Relaxed surfaces of Ca4HfTi3Si4O20 (P-1)

Miller indices refer to the conventional cell with roughly a = 5.4 Å, b = 7.9 Å, c = 10.0 Å, alpha = 74.9°, beta = 91.0°, gamma = 113.9°. A slab's termination, or an adsorbate's site, needn't be the most stable one. Unless it was free, the lattice is the bulk crystal's, which may come from another functional.

A (11-1) slab (16 Ca, 4 Hf, 80 O, 16 Si and 12 Ti atoms), relaxed in r2SCAN:
128
Lattice="11.2346 0 0 -2.2971 11.0931 0 0 0 26.3331" pbc="T T F"
O 4.868 5.166 7.543
O 1.3 2.77 7.701
O 6.023 8.389 7.688
O -2.085 10.303 7.744
O 8.297 0.097 8.097
O 1.406 5.618 8.124
O 0.688 10.769 8.103
O 5.403 0.69 8.22
O 8.743 2.9 8.208
O 7.556 5.428 8.174
O 1.916 8.316 8.249
O -1.195 6.31 8.313
Ca 4.025 7.074 8.318
Ca 10.651 1.342 8.394
Ca 8.237 7.947 8.444
Ca 3.369 2.004 8.504
Si 6.019 4.957 8.598
Si 5.788 9.65 8.634
Hf 7.143 1.667 8.675
Si 1.214 4.061 8.655
Ti 2.373 10.097 8.745
Si -0.794 10.29 8.673
Ti 9.165 4.658 8.776
Ti 0.482 7.114 8.76
O 6.11 3.402 9.167
O 4.235 9.499 9.225
O -0.621 8.773 9.283
O -0.269 3.987 9.385
O 2.479 3.858 9.688
O 1.243 0.405 9.79
O 5.674 6.02 9.837
O 6.912 9.478 9.833
O 1.955 10.211 10.538
O 7.391 1.279 10.587
O 8.62 4.707 10.578
O 0.71 6.812 10.56
O 10.057 1.336 10.904
O 3.942 1.744 10.951
O 3.34 7.018 11.008
O 8.403 7.405 10.979
Ti 0.62 0.636 11.591
Hf 2.864 3.43 11.627
Ti 5.08 6.256 11.592
Ti 7.316 9.002 11.611
Si 3.9 0.283 11.673
Si 8.637 1.044 11.66
O 1.128 2.406 11.697
Ca 6.426 3.232 11.668
Ca -0.708 3.682 11.699
O 4.574 4.471 11.728
Si 8.345 5.936 11.673
Si 1.9 6.668 11.7
Ca -0.567 8.54 11.691
Ca 3.988 9.409 11.702
O 8.918 9.968 11.653
O 5.744 7.996 11.787
O 1.833 5.15 12.28
O 6.908 5.572 12.345
O 6.234 10.625 12.253
O 0.122 11.03 12.269
O 8.394 2.248 12.728
O 9.607 5.77 12.683
O 5.088 0.107 12.752
O 1.524 7.83 12.771
O 0.019 0.818 13.562
O 4.384 6.4 13.605
O 7.69 8.541 13.581
O 3.171 2.878 13.65
O 5.871 3.076 13.988
O -0.29 3.498 14.053
O -0.876 8.711 14.064
O 4.246 9.116 14.08
O 7.034 0.652 14.546
Ca 2.111 0.108 14.642
Si -0.357 1.981 14.633
O 8.204 4.178 14.605
Ca 2.251 4.967 14.634
O 0.415 6.243 14.636
Ca 6.493 10.332 14.631
Ti 7.698 2.393 14.741
Si 4.434 2.712 14.66
Hf 9.914 5.218 14.706
Ca 6.352 5.417 14.665
Si 4.141 7.605 14.673
Ti 0.923 8.012 14.742
Si 8.878 8.365 14.66
O 1.563 9.773 14.68
Ti 3.164 10.739 14.722
O 9.438 1.63 15.325
O 4.375 1.243 15.354
O 8.836 6.905 15.382
O 2.721 7.312 15.429
O 5.387 7.369 15.746
O 0.833 1.837 15.773
O 4.158 3.941 15.755
O 8.526 9.53 15.795
O 7.104 2.628 16.496
O 0.301 8.243 16.543
O 3.569 10.263 16.5
O -0.935 4.79 16.645
O 1.812 4.662 16.948
O -0.133 10.968 17.05
O 6.246 10.243 17.108
O 6.668 5.246 17.166
Ti 1.062 1.535 17.573
Ti 3.613 3.99 17.557
Ti 8.108 9.644 17.588
Si 6.759 3.691 17.735
Si 0.33 4.587 17.678
Hf 5.635 6.981 17.658
Si 0.04 9.452 17.66
Si 4.693 10.092 17.699
Ca 9.41 6.645 17.829
Ca 4.542 0.701 17.889
Ca 2.127 7.307 17.939
Ca 8.753 1.574 18.016
O 2.739 2.338 18.02
O 10.862 0.333 18.084
O 4.035 5.748 18.125
O 7.375 7.959 18.113
O 0.137 3.03 18.21
O 5.222 3.221 18.159
O 4.481 8.551 18.236
O -1.442 8.972 18.23
O 6.755 0.259 18.645
O 0.244 5.878 18.633
O 1.331 9.438 18.59
O 7.91 3.482 18.79
